Relaxed structures from a DFT study of NH on P's site in free-standing monolayer phosphorene

They can include metastable forms and reference structures, such as a clean host or a free molecule. Learned potentials proposed many of the starting structures, and made any amorphous part.

A slab (HNP143, charge -2, net moment 1 μB), relaxed in r2SCAN+rVV10:
145
Lattice="19.7268 0 0 0 27.5215 0 0 0 18" pbc="T T F"
P 1.701 25.477 7.724
P 5.028 25.508 7.736
P 3.362 26.942 7.653
P 6.619 27.031 7.745
P 1.582 2.68 7.82
P 4.885 2.715 7.772
P 8.183 2.726 7.783
P 11.47 2.736 7.848
P 6.53 4.188 7.808
P 9.824 4.199 7.821
P 8.182 7.31 7.841
P 11.47 7.325 7.837
P 9.821 8.785 7.844
P 13.112 8.799 7.843
P 3.337 22.475 7.845
P 6.626 22.465 7.836
P 8.283 25.59 7.801
P 0.183 27.089 7.829
P 9.905 27.076 7.815
P 14.751 2.732 7.927
P 3.213 4.149 7.862
P 13.116 4.199 7.88
P 16.389 4.217 7.909
P 1.615 7.278 7.887
P 4.895 7.29 7.857
P 14.749 7.314 7.863
P 18.055 7.267 7.902
P 19.696 8.742 7.885
P 3.252 8.755 7.866
P 6.532 8.766 7.854
P 16.422 8.752 7.876
P 1.635 11.88 7.863
P 4.923 11.888 7.855
P 8.206 11.892 7.85
P 11.491 11.89 7.853
P 14.786 11.881 7.859
P 18.075 11.877 7.866
P 16.433 13.348 7.866
P 19.719 13.348 7.867
P 3.278 13.352 7.862
P 6.565 13.36 7.855
P 9.851 13.361 7.855
P 13.143 13.352 7.86
P 1.654 16.468 7.87
P 4.947 16.465 7.864
P 8.239 16.463 7.865
P 11.527 16.467 7.871
P 14.81 16.469 7.878
P 18.093 16.471 7.878
P 0.011 17.938 7.88
P 3.302 17.933 7.868
P 6.596 17.93 7.868
P 9.884 17.932 7.873
P 13.169 17.939 7.882
P 16.451 17.941 7.887
P 1.661 21.042 7.869
P 4.976 21 7.854
P 8.276 21.008 7.863
P 11.565 21.051 7.886
P 14.845 21.086 7.912
P 18.098 21.068 7.899
P 0.023 22.524 7.888
P 9.906 22.496 7.863
P 13.195 22.54 7.903
P 16.48 22.564 7.921
P 11.568 25.625 7.86
P 13.182 27.131 7.895
P 19.648 4.126 7.968
P 14.895 25.741 7.969
P 18.147 25.765 7.987
P 16.515 27.242 8.093
P 17.989 2.703 8.224
N 0.435 0.275 9.387
P 3.331 0.262 9.729
P 6.558 0.369 9.833
H 19.262 0.575 9.832
P 1.546 1.527 9.77
P 4.886 1.796 9.822
P 9.822 0.412 9.899
P 8.17 1.856 9.862
P 11.433 1.897 9.935
P 6.541 4.983 9.917
P 9.82 5.015 9.922
P 4.895 6.441 9.948
P 8.169 6.467 9.932
P 11.448 6.499 9.933
P 9.835 9.6 9.947
P 13.118 9.6 9.944
P 3.348 23.321 9.925
P 6.628 23.313 9.923
P 1.719 24.805 9.868
P 4.993 24.782 9.871
P 8.255 24.795 9.914
P 13.082 0.45 9.967
P 14.698 1.922 10.028
P 3.252 4.969 9.964
P 13.099 5.046 9.964
P 16.359 5.028 9.991
P 19.714 4.993 10.028
P 1.63 6.465 9.986
P 14.738 6.525 9.96
P 18.047 6.458 10
P 3.272 9.59 9.959
P 6.553 9.593 9.952
P 16.416 9.587 9.963
P 19.709 9.586 9.969
P 1.627 11.056 9.958
P 4.913 11.062 9.954
P 8.193 11.065 9.951
P 11.477 11.071 9.952
P 14.773 11.058 9.953
P 18.064 11.054 9.96
P 0.004 14.17 9.963
P 3.292 14.173 9.961
P 6.578 14.174 9.96
P 9.863 14.17 9.96
P 13.152 14.165 9.962
P 16.441 14.167 9.963
P 1.648 15.64 9.964
P 4.936 15.642 9.963
P 8.224 15.641 9.966
P 11.511 15.636 9.968
P 14.797 15.634 9.969
P 18.086 15.636 9.968
P 6.607 18.739 9.972
P 9.897 18.746 9.977
P 0.024 18.76 9.975
P 3.312 18.752 9.966
P 13.181 18.758 9.982
P 16.463 18.759 9.985
P 1.672 20.226 9.966
P 4.966 20.211 9.962
P 8.251 20.21 9.971
P 11.536 20.223 9.983
P 14.823 20.231 9.996
P 18.107 20.229 9.985
P 9.903 23.338 9.953
P 0.062 23.355 9.973
P 13.196 23.369 9.995
P 16.498 23.405 10.013
P 11.536 24.82 9.962
P 14.833 24.857 10.033
P 18.17 24.86 10.035
P 16.42 0.582 10.197
P 17.92 2.14 10.347

A slab (HNP143, charge +1), relaxed in HSE06:
145
Lattice="19.7035 0 0 0 27.4992 0 0 0 18" pbc="T T F"
P 0.009 17.909 7.638
P 3.294 17.907 7.634
P 6.579 17.907 7.638
P 9.865 17.912 7.642
P 13.148 17.914 7.645
P 16.429 17.912 7.644
P 1.653 21.039 7.627
P 4.947 21.025 7.626
P 8.236 21.026 7.633
P 18.069 21.049 7.641
P 0.011 22.513 7.645
P 3.306 22.497 7.638
P 6.592 22.495 7.638
P 1.664 25.578 7.617
P 4.977 25.585 7.647
P 3.326 27.041 7.617
P 18.107 2.844 7.652
P 1.645 11.84 7.74
P 4.927 11.834 7.748
P 8.207 11.834 7.747
P 11.489 11.841 7.743
P 14.776 11.847 7.746
P 18.063 11.847 7.745
P 0.005 13.312 7.701
P 3.289 13.307 7.705
P 6.568 13.305 7.708
P 9.846 13.308 7.706
P 13.131 13.312 7.704
P 16.42 13.315 7.701
P 1.651 16.438 7.65
P 4.936 16.437 7.65
P 8.223 16.439 7.653
P 11.506 16.443 7.656
P 14.787 16.442 7.657
P 18.069 16.441 7.654
P 11.527 21.053 7.65
P 14.806 21.07 7.659
P 9.871 22.507 7.658
P 13.162 22.533 7.68
P 16.447 22.54 7.68
P 8.236 25.634 7.708
P 11.503 25.635 7.73
P 6.584 27.09 7.732
P 1.571 2.714 7.801
P 4.921 2.7 7.826
P 3.281 8.717 7.838
P 6.555 8.7 7.847
P 9.838 8.706 7.849
P 13.112 8.718 7.833
P 16.41 8.737 7.835
P 19.7 8.71 7.829
P 14.813 25.687 7.761
P 18.127 25.754 7.788
P 9.865 27.113 7.777
P 0.121 27.16 7.802
P 16.443 27.183 7.808
P 8.21 2.712 7.875
P 3.253 4.134 7.901
P 6.562 4.183 7.877
P 0.039 4.306 7.874
P 1.643 7.247 7.881
P 4.91 7.235 7.877
P 8.199 7.234 7.895
P 11.48 7.239 7.917
P 14.773 7.265 7.933
P 18.038 7.257 7.923
P 13.132 27.115 7.856
P 11.516 2.724 7.996
P 9.86 4.176 7.961
P 14.682 2.65 8.117
P 13.136 4.224 8.069
P 16.444 3.774 8.734
N 0.265 0.418 9.352
P 3.28 0.311 9.709
P 1.649 15.644 9.739
P 4.931 15.643 9.739
P 8.215 15.644 9.742
P 11.498 15.644 9.743
P 14.782 15.643 9.744
P 18.068 15.644 9.741
P 0.015 18.743 9.71
P 3.296 18.741 9.706
P 6.582 18.736 9.712
P 9.87 18.742 9.716
P 13.155 18.746 9.718
P 16.435 18.744 9.718
P 1.656 20.211 9.703
P 4.942 20.206 9.704
P 8.225 20.206 9.71
P 11.512 20.212 9.72
P 14.797 20.214 9.724
P 18.078 20.211 9.712
P 0.034 23.307 9.729
P 3.312 23.296 9.723
P 6.584 23.291 9.726
P 9.862 23.287 9.75
P 1.676 24.768 9.697
P 4.95 24.764 9.725
P 6.532 0.338 9.843
P 1.473 1.604 9.76
P 17.696 2.286 9.766
P 1.642 11.074 9.839
P 4.923 11.07 9.849
P 8.199 11.068 9.848
P 11.481 11.079 9.844
P 14.768 11.089 9.847
P 18.065 11.086 9.845
P 0.007 14.177 9.761
P 3.289 14.175 9.764
P 6.573 14.175 9.766
P 9.856 14.175 9.766
P 13.139 14.176 9.764
P 16.425 14.177 9.761
P 13.164 23.321 9.771
P 16.463 23.336 9.772
P 8.224 24.759 9.766
P 11.497 24.761 9.784
P 14.811 24.793 9.805
P 18.117 24.796 9.805
P 9.796 0.345 9.893
P 16.436 0.452 9.901
P 4.881 1.802 9.861
P 8.162 1.818 9.92
P 3.28 9.601 9.89
P 6.559 9.595 9.896
P 9.844 9.604 9.895
P 13.128 9.62 9.88
P 16.416 9.629 9.882
P 19.701 9.612 9.877
P 13.022 0.237 9.998
P 11.449 1.788 10.033
P 3.264 4.95 9.987
P 6.547 4.966 9.971
P 9.828 5 10.038
P 19.684 5.023 10.004
P 4.901 6.431 9.968
P 1.656 6.461 9.978
P 8.174 6.458 9.992
P 11.444 6.508 10.034
P 18.119 6.596 10.047
P 14.641 1.702 10.141
P 13.126 5.081 10.135
P 14.705 6.64 10.064
H 0.029 27.356 10.165
P 16.39 5.3 10.383

A slab (HNP143, net moment 1 μB), relaxed in HSE06:
145
Lattice="19.7035 0 0 0 27.4992 0 0 0 18" pbc="T T F"
P 1.666 2.77 7.559
P 18.057 2.78 7.568
P 3.307 26.984 7.646
P 4.913 2.727 7.694
P 0.005 4.23 7.679
P 3.3 4.226 7.702
P 0.058 27.116 7.691
P 8.2 2.705 7.762
P 11.477 2.693 7.799
P 14.77 2.685 7.82
P 6.568 4.183 7.754
P 9.844 4.173 7.787
P 13.126 4.155 7.81
P 16.382 4.189 7.784
P 1.635 7.31 7.801
P 4.92 7.302 7.813
P 8.204 7.295 7.822
P 11.49 7.286 7.837
P 14.777 7.283 7.842
P 18.052 7.306 7.807
P 3.28 8.774 7.836
P 6.565 8.767 7.843
P 16.405 8.766 7.85
P 19.694 8.775 7.836
P 4.96 25.533 7.763
P 1.621 25.576 7.798
P 8.22 25.593 7.823
P 6.564 27.044 7.754
P 9.848 27.073 7.82
P 13.134 27.092 7.847
P 9.851 8.759 7.85
P 13.134 8.751 7.861
P 1.639 11.882 7.884
P 4.924 11.88 7.885
P 8.209 11.878 7.887
P 11.493 11.876 7.891
P 14.775 11.877 7.892
P 18.058 11.881 7.888
P 3.282 13.35 7.9
P 6.567 13.348 7.901
P 9.852 13.346 7.903
P 13.134 13.346 7.906
P 16.415 13.348 7.905
P 19.7 13.35 7.902
P 1.64 16.461 7.926
P 4.926 16.46 7.923
P 8.212 16.46 7.924
P 11.498 16.463 7.928
P 14.78 16.464 7.93
P 18.06 16.463 7.93
P -0.001 17.931 7.933
P 3.284 17.928 7.928
P 6.569 17.928 7.927
P 9.855 17.929 7.931
P 13.14 17.933 7.934
P 16.42 17.933 7.936
P 1.635 21.036 7.918
P 4.925 21.027 7.912
P 8.219 21.023 7.914
P 11.504 21.034 7.922
P 18.061 21.049 7.929
P 14.792 21.058 7.935
P 0 22.514 7.914
P 3.282 22.496 7.892
P 6.575 22.487 7.888
P 9.857 22.497 7.897
P 13.139 22.512 7.918
P 16.432 22.529 7.92
P 11.501 25.617 7.861
P 14.77 25.613 7.856
P 18.103 25.675 7.907
P 16.417 27.087 7.9
N 0.167 0.68 9.124
P 18.314 1.423 9.313
P 1.51 1.731 9.538
P 3.231 0.366 9.675
P 6.504 0.419 9.811
P 4.842 1.875 9.758
P 8.153 1.881 9.837
P -0.001 4.957 9.794
P 3.271 4.957 9.815
P 6.553 4.966 9.847
P 9.802 0.421 9.883
P 13.113 0.442 9.913
P 11.445 1.887 9.88
P 14.758 1.906 9.917
P 9.836 4.97 9.874
P 13.126 4.965 9.891
P 16.437 4.958 9.871
P 1.636 6.429 9.856
P 4.909 6.432 9.871
P 8.193 6.438 9.885
P 11.484 6.436 9.902
P 14.781 6.423 9.908
P 18.073 6.435 9.863
P 3.279 9.561 9.927
P 6.563 9.56 9.932
P 9.847 9.558 9.937
P 13.133 9.558 9.944
P 16.417 9.561 9.937
P 19.699 9.561 9.928
P 1.638 11.031 9.949
P 3.287 23.367 9.948
P 6.568 23.351 9.947
P 1.652 24.848 9.914
P 4.933 24.826 9.882
P 8.207 24.821 9.92
P 14.772 24.84 9.946
P 16.376 0.421 9.968
P 4.922 11.03 9.95
P 8.206 11.029 9.953
P 11.49 11.027 9.957
P 14.774 11.029 9.959
P 18.059 11.031 9.954
P -0.001 14.155 9.986
P 3.283 14.155 9.985
P 6.567 14.155 9.985
P 9.852 14.156 9.986
P 13.135 14.156 9.989
P 16.418 14.156 9.989
P 1.641 15.625 9.997
P 4.925 15.625 9.995
P 8.209 15.625 9.996
P 11.494 15.626 9.999
P 14.777 15.626 10.001
P 18.061 15.625 10
P 0.001 18.759 10.009
P 3.285 18.754 10.004
P 6.569 18.754 10.003
P 9.856 18.753 10.008
P 13.142 18.761 10.01
P 16.423 18.759 10.013
P 1.645 20.226 10
P 4.927 20.224 9.996
P 8.213 20.222 9.998
P 11.496 20.226 10.004
P 14.783 20.232 10.011
P 18.064 20.23 10.007
P 0.021 23.367 9.978
P 9.85 23.354 9.96
P 13.138 23.356 9.984
P 16.438 23.395 9.981
P 11.492 24.825 9.951
P 18.098 24.855 9.978
H 18.638 2.206 10.441

A slab (HNP143, charge +1), relaxed in rev-vdW-DF2:
145
Lattice="19.8523 0 0 0 27.2467 0 0 0 18" pbc="T T F"
P 18.207 2.788 7.48
P 1.651 2.709 7.554
P 0.028 4.245 7.634
P 0.014 26.892 7.644
P 4.941 2.638 7.74
P 14.909 2.641 7.729
P 3.322 4.167 7.715
P 16.505 4.198 7.704
P 3.305 26.811 7.663
P 16.557 26.798 7.697
P 8.263 2.617 7.798
P 11.58 2.616 7.799
P 6.614 4.119 7.778
P 9.922 4.112 7.798
P 13.229 4.118 7.773
P 1.656 7.225 7.767
P 4.96 7.184 7.801
P 8.27 7.166 7.818
P 11.579 7.169 7.817
P 14.89 7.197 7.801
P 18.192 7.241 7.754
P 0.004 8.723 7.779
P 3.324 8.7 7.795
P 6.622 8.667 7.82
P 9.924 8.662 7.825
P 13.224 8.674 7.818
P 16.523 8.716 7.787
P 1.658 11.749 7.831
P 4.968 11.741 7.84
P 8.273 11.734 7.846
P 11.578 11.737 7.846
P 14.882 11.746 7.84
P 18.195 11.751 7.832
P 0.001 13.242 7.837
P 3.317 13.239 7.842
P 13.227 13.236 7.85
P 16.537 13.24 7.842
P 1.659 20.82 7.83
P 4.964 20.843 7.843
P 14.891 20.839 7.845
P 18.2 20.819 7.83
P 0.003 22.309 7.834
P 3.301 22.327 7.829
P 6.621 22.335 7.841
P 9.929 22.342 7.848
P 13.237 22.333 7.848
P 16.555 22.321 7.833
P 4.976 25.33 7.753
P 14.875 25.333 7.756
P 1.611 25.364 7.777
P 8.272 25.385 7.812
P 11.582 25.388 7.815
P 18.26 25.36 7.767
P 6.6 26.864 7.78
P 9.926 26.883 7.819
P 13.251 26.87 7.787
P 6.623 13.232 7.85
P 9.925 13.23 7.854
P 1.659 16.287 7.852
P 4.97 16.29 7.857
P 8.274 16.295 7.863
P 11.579 16.294 7.863
P 14.884 16.289 7.857
P 18.197 16.287 7.852
P 0.002 17.777 7.855
P 3.314 17.781 7.856
P 6.62 17.788 7.861
P 9.927 17.79 7.867
P 13.234 17.786 7.863
P 16.541 17.779 7.858
P 8.277 20.844 7.852
P 11.58 20.844 7.854
N -0.001 0.692 9.176
P 18.406 1.586 9.364
P 1.416 1.749 9.597
P 3.183 0.337 9.762
P 16.616 0.306 9.826
P 19.843 4.932 9.799
P 6.541 0.384 9.911
P 13.298 0.393 9.919
P 4.843 1.877 9.866
P 8.231 1.873 9.933
P 11.606 1.88 9.937
P 14.984 1.901 9.867
P 3.278 4.885 9.866
P 6.6 4.877 9.911
P 9.924 4.877 9.928
P 13.25 4.881 9.906
P 16.578 4.908 9.85
P 1.651 6.407 9.879
P 4.944 6.372 9.918
P 8.262 6.37 9.938
P 11.585 6.37 9.936
P 14.901 6.381 9.918
P 18.204 6.428 9.862
P 6.615 9.44 9.949
P 13.235 9.445 9.947
P 0 9.461 9.918
P 3.307 9.452 9.93
P 16.543 9.459 9.924
P 1.657 10.951 9.948
P 18.197 10.953 9.948
P 0.008 23.108 9.95
P 3.295 23.141 9.941
P 16.567 23.138 9.942
P 1.633 24.63 9.925
P 4.95 24.631 9.904
P 8.266 24.633 9.947
P 11.588 24.633 9.949
P 14.909 24.624 9.901
P 18.232 24.622 9.911
P 9.921 0.384 9.952
P 9.925 9.437 9.952
P 4.965 10.941 9.958
P 8.271 10.932 9.964
P 11.577 10.935 9.964
P 14.884 10.947 9.958
P 0.001 14.008 9.966
P 3.312 14.008 9.971
P 6.62 14.008 9.977
P 9.926 14.009 9.98
P 13.232 14.009 9.977
P 16.542 14.009 9.969
P 1.657 15.502 9.974
P 4.966 15.503 9.979
P 8.272 15.504 9.984
P 11.579 15.504 9.985
P 14.887 15.502 9.979
P 18.198 15.502 9.973
P 0.003 18.564 9.977
P 3.313 18.566 9.979
P 6.617 18.578 9.983
P 9.927 18.576 9.99
P 13.237 18.575 9.985
P 16.544 18.564 9.98
P 1.657 20.058 9.961
P 4.96 20.07 9.972
P 8.273 20.073 9.98
P 11.583 20.071 9.981
P 14.895 20.065 9.972
P 18.2 20.056 9.96
P 6.608 23.137 9.957
P 9.927 23.14 9.967
P 13.245 23.136 9.965
H 18.675 2.37 10.52

A slab (HNP143, net moment 1 μB), relaxed in rev-vdW-DF2:
145
Lattice="19.8523 0 0 0 27.2467 0 0 0 18" pbc="T T F"
P 0 26.452 7.59
P 1.686 25.175 8.087
P 18.167 25.176 8.085
P 3.226 26.806 8.123
P 16.626 26.806 8.12
P 4.925 2.638 8.226
P 14.927 2.638 8.223
P 1.625 2.714 8.176
P 18.228 2.714 8.175
P 0 4.24 8.163
P 3.31 4.167 8.21
P 16.542 4.167 8.208
P 1.661 7.222 8.198
P 4.967 7.198 8.228
P 11.581 7.174 8.249
P 14.885 7.198 8.225
P 18.192 7.222 8.197
P 0 8.712 8.214
P 3.323 8.706 8.221
P 6.629 8.681 8.239
P 9.926 8.664 8.248
P 13.223 8.681 8.236
P 16.529 8.706 8.219
P 1.657 11.743 8.212
P 4.968 11.741 8.223
P 8.274 11.737 8.23
P 11.577 11.737 8.229
P 14.883 11.741 8.22
P 18.196 11.743 8.211
P 0 13.234 8.215
P 3.313 13.234 8.22
P 6.623 13.233 8.226
P 9.926 13.233 8.228
P 13.229 13.233 8.223
P 16.539 13.234 8.217
P 1.658 16.283 8.195
P 4.97 16.283 8.209
P 8.275 16.288 8.219
P 11.576 16.288 8.217
P 14.882 16.284 8.205
P 18.195 16.283 8.193
P 0 17.772 8.197
P 3.315 17.775 8.203
P 6.621 17.781 8.217
P 9.926 17.785 8.22
P 13.23 17.781 8.214
P 16.538 17.775 8.2
P 1.668 20.823 8.169
P 4.973 20.83 8.218
P 8.273 20.846 8.229
P 11.578 20.846 8.227
P 14.879 20.83 8.214
P 18.185 20.823 8.168
P 0 22.301 8.204
P 3.318 22.319 8.21
P 6.617 22.336 8.224
P 9.925 22.341 8.231
P 13.235 22.336 8.221
P 16.535 22.319 8.207
P 4.951 25.383 8.201
P 8.265 25.4 8.237
P 11.586 25.401 8.236
P 14.901 25.384 8.197
P 6.595 26.887 8.24
P 13.257 26.887 8.237
P 8.261 2.617 8.283
P 11.59 2.617 8.282
P 6.605 4.108 8.26
P 9.926 4.105 8.272
P 13.247 4.108 8.258
P 8.271 7.174 8.25
P 9.926 26.893 8.265
H 0 0.335 9.441
N -0.001 1.058 10.198
P 3.108 0.354 10.256
P 16.743 0.354 10.253
P 4.822 1.825 10.336
P 15.03 1.825 10.333
P 1.494 1.958 10.313
P 18.358 1.958 10.311
P 3.295 4.939 10.341
P 16.556 4.939 10.339
P -0.001 4.966 10.31
P 1.658 6.449 10.324
P 18.194 6.449 10.323
P -0.001 9.476 10.345
P 3.31 9.476 10.349
P 16.541 9.476 10.347
P 1.655 10.969 10.339
P 4.967 10.967 10.35
P 14.885 10.967 10.347
P 18.196 10.969 10.337
P -0.001 14.02 10.338
P 3.308 14.02 10.342
P 6.619 14.019 10.348
P 9.926 14.018 10.35
P 13.234 14.019 10.345
P 16.544 14.02 10.34
P 1.654 15.513 10.323
P 4.964 15.512 10.336
P 8.273 15.513 10.345
P 11.58 15.513 10.343
P 14.888 15.512 10.333
P 18.198 15.513 10.321
P -0.001 18.563 10.318
P 3.307 18.556 10.327
P 6.62 18.555 10.343
P 9.926 18.564 10.345
P 13.233 18.555 10.34
P 16.544 18.556 10.324
P 1.655 20.049 10.302
P 4.963 20.048 10.34
P 14.889 20.048 10.337
P 18.196 20.049 10.3
P 11.583 20.055 10.348
P -0.001 23.055 10.333
P 3.299 23.102 10.335
P 6.602 23.123 10.346
P 13.25 23.123 10.343
P 16.553 23.102 10.332
P 1.618 24.57 10.272
P 4.939 24.613 10.329
P 14.913 24.613 10.325
P 18.233 24.57 10.271
P 6.544 0.367 10.374
P 9.926 0.373 10.406
P 13.309 0.367 10.371
P 8.234 1.861 10.41
P 11.619 1.861 10.409
P 6.597 4.908 10.376
P 9.926 4.901 10.387
P 13.255 4.908 10.373
P 4.957 6.42 10.353
P 8.265 6.392 10.376
P 11.587 6.392 10.374
P 14.895 6.42 10.35
P 6.618 9.47 10.36
P 9.926 9.465 10.366
P 13.234 9.47 10.357
P 8.274 10.961 10.356
P 11.579 10.961 10.355
P 8.27 20.055 10.35
P 9.926 23.123 10.354
P 8.263 24.613 10.356
P 11.589 24.613 10.355

A slab (HNP143, charge -1), relaxed in rev-vdW-DF2:
145
Lattice="19.8523 0 0 0 27.2467 0 0 0 18" pbc="T T F"
P -0.001 26.547 7.631
P 1.676 25.181 7.97
P 18.174 25.18 7.968
P 1.617 2.733 8.142
P 18.234 2.735 8.141
P 1.667 20.794 8.127
P 18.185 20.794 8.127
P 0 22.271 8.059
P 3.313 22.298 8.112
P 16.539 22.297 8.112
P 4.94 25.396 8.127
P 14.913 25.398 8.126
P 3.212 26.813 8.065
P 16.642 26.815 8.065
P 4.921 2.648 8.198
P 8.26 2.63 8.25
P 14.932 2.65 8.198
P 6.601 4.117 8.241
P 13.251 4.118 8.241
P 3.307 4.179 8.194
P 16.545 4.181 8.195
P 0 4.263 8.154
P 1.66 7.225 8.184
P 4.966 7.204 8.212
P 8.271 7.181 8.234
P 11.582 7.181 8.234
P 14.886 7.203 8.213
P 18.192 7.225 8.185
P 0 8.714 8.202
P 3.321 8.71 8.207
P 6.627 8.686 8.225
P 9.926 8.67 8.234
P 13.225 8.686 8.225
P 16.531 8.709 8.207
P 1.654 11.742 8.2
P 4.966 11.742 8.209
P 8.273 11.738 8.216
P 11.579 11.738 8.216
P 14.886 11.742 8.209
P 18.198 11.742 8.2
P 0 13.236 8.192
P 3.31 13.234 8.198
P 6.621 13.234 8.208
P 9.926 13.232 8.212
P 13.232 13.234 8.208
P 16.542 13.234 8.198
P 1.655 16.277 8.183
P 4.965 16.278 8.194
P 8.274 16.279 8.201
P 11.578 16.279 8.201
P 14.887 16.278 8.194
P 18.197 16.277 8.183
P 0 17.768 8.151
P 3.31 17.77 8.168
P 6.62 17.771 8.187
P 9.926 17.773 8.191
P 13.233 17.771 8.187
P 16.542 17.77 8.167
P 4.97 20.808 8.169
P 8.272 20.831 8.18
P 11.58 20.831 8.18
P 14.883 20.808 8.169
P 6.612 22.315 8.157
P 9.926 22.324 8.168
P 13.24 22.315 8.157
P 8.263 25.409 8.172
P 11.588 25.409 8.172
P 6.59 26.891 8.183
P 9.926 26.899 8.213
P 13.261 26.891 8.182
P 11.592 2.63 8.251
P 9.926 4.115 8.252
H 0 0.355 9.406
P 3.092 0.351 10.198
P 16.76 0.351 10.199
N -0.001 1.092 10.187
P 0 23.07 10.187
P 3.285 23.096 10.236
P 16.567 23.097 10.235
P 1.619 24.586 10.163
P 4.927 24.602 10.245
P 14.926 24.603 10.243
P 18.234 24.587 10.161
P 6.538 0.361 10.32
P 13.313 0.361 10.319
P 4.813 1.815 10.298
P 15.038 1.813 10.297
P 1.491 1.977 10.286
P 18.36 1.976 10.284
P 3.295 4.941 10.329
P 16.558 4.941 10.331
P 0 4.975 10.309
P 4.956 6.424 10.337
P 14.896 6.423 10.338
P 1.66 6.456 10.315
P 18.192 6.456 10.316
P 0 9.478 10.336
P 3.309 9.478 10.337
P 6.617 9.474 10.346
P 13.236 9.474 10.346
P 16.543 9.479 10.337
P 1.654 10.972 10.331
P 4.965 10.97 10.337
P 8.273 10.964 10.342
P 11.579 10.964 10.342
P 14.888 10.97 10.337
P 18.198 10.972 10.331
P 0 14.021 10.319
P 3.305 14.021 10.323
P 6.616 14.019 10.33
P 9.926 14.017 10.334
P 13.236 14.02 10.33
P 16.547 14.021 10.323
P 1.652 15.516 10.319
P 4.961 15.512 10.324
P 8.272 15.511 10.328
P 11.58 15.511 10.328
P 14.892 15.512 10.324
P 18.2 15.516 10.319
P 0 18.567 10.276
P 3.302 18.564 10.29
P 6.617 18.558 10.308
P 9.926 18.566 10.31
P 13.235 18.558 10.308
P 16.55 18.564 10.29
P 1.651 20.061 10.279
P 4.962 20.052 10.299
P 8.269 20.056 10.305
P 11.584 20.056 10.305
P 14.89 20.052 10.299
P 18.201 20.061 10.279
P 6.595 23.123 10.27
P 9.926 23.122 10.283
P 13.257 23.123 10.269
P 8.259 24.606 10.283
P 11.593 24.606 10.283
P 9.926 0.369 10.355
P 8.229 1.852 10.368
P 11.623 1.852 10.369
P 6.597 4.913 10.358
P 9.926 4.905 10.368
P 13.255 4.912 10.358
P 8.265 6.396 10.357
P 11.587 6.395 10.357
P 9.926 9.469 10.352
